Relaxed structures from a DFT study of the reaction BH3(g) → BH2* + H* (dissociative adsorption) at two top atoms that surface each other across a trough (bare Si and bare Si) on otherwise H-covered Si(110)

They can include metastable forms and reference structures, such as a clean host or a free molecule. Learned potentials proposed many of the starting structures, and made any amorphous part.

A slab (BH25Si60), relaxed in r2SCAN+rVV10 with the first 24 atoms held:
86
Lattice="11.5311 0 0 0 10.8716 0 0 0 25" pbc="T T F"
H 0 0.499 6
H 3.844 0.499 6
H 7.687 0.499 6
H 1.922 3.578 6
H 5.766 3.578 6
H 9.609 3.578 6
H 0 5.934 6
H 3.844 5.934 6
H 7.687 5.934 6
H 1.922 9.014 6
H 5.766 9.014 6
H 9.609 9.014 6
Si 0 1.359 7.217
Si 3.844 1.359 7.217
Si 7.687 1.359 7.217
Si 1.922 2.718 7.217
Si 5.766 2.718 7.217
Si 9.609 2.718 7.217
Si 0 6.795 7.217
Si 3.844 6.795 7.217
Si 7.687 6.795 7.217
Si 1.922 8.154 7.217
Si 5.766 8.154 7.217
Si 9.609 8.154 7.217
Si 1.918 4.079 9.131
Si 5.764 4.081 9.114
Si 9.615 4.07 9.138
Si 3.842 5.437 9.124
Si 7.691 5.434 9.13
Si 11.527 5.445 9.139
Si 1.917 9.514 9.134
Si 5.766 9.517 9.129
Si 9.611 9.514 9.128
Si 0 10.87 9.128
Si 3.84 10.866 9.129
Si 7.691 10.867 9.132
Si 1.92 2.706 11.041
Si 5.77 2.685 10.997
Si 3.836 6.819 11.022
Si 7.684 6.811 11.037
Si 0.018 1.323 11.068
Si 3.836 1.341 11.057
Si 7.697 1.348 11.058
Si 9.626 2.695 11.055
Si 11.52 6.817 11.058
Si 1.919 8.169 11.064
Si 5.764 8.175 11.057
Si 9.592 8.181 11.062
Si 5.758 4.115 12.835
Si 1.916 4.078 12.943
Si 3.84 5.441 12.904
Si 7.7 5.445 12.943
Si 7.654 0.059 13.032
Si 9.611 4.078 12.952
Si -0.001 5.439 12.96
Si 5.768 9.52 13
Si 9.587 9.537 13
Si 0.024 10.814 12.993
Si 3.839 10.869 13.001
Si 1.963 9.43 13.059
Si 5.634 2.855 14.773
Si 11.479 1.344 14.864
Si 3.782 1.425 14.888
Si 7.598 1.517 14.94
Si 1.834 2.723 14.861
Si 9.593 2.745 14.885
Si 0.035 6.766 14.896
Si 7.73 6.796 14.865
Si 5.779 8.092 14.865
Si 9.653 8.134 14.881
Si 4.012 6.549 14.956
Si 2.064 7.952 14.951
H 5.408 4.054 15.823
H 11.501 0.508 16.104
H 3.881 0.6 16.129
H 1.76 3.586 16.071
H 9.676 3.629 16.087
H 7.741 5.9 16.06
H 11.474 5.861 16.082
H 5.756 8.939 16.098
H 9.628 8.992 16.106
H 7.535 0.665 16.165
H 2.068 8.834 16.159
B 4.496 5.156 16.401
H 3.645 4.447 16.845
H 5.385 5.491 17.134
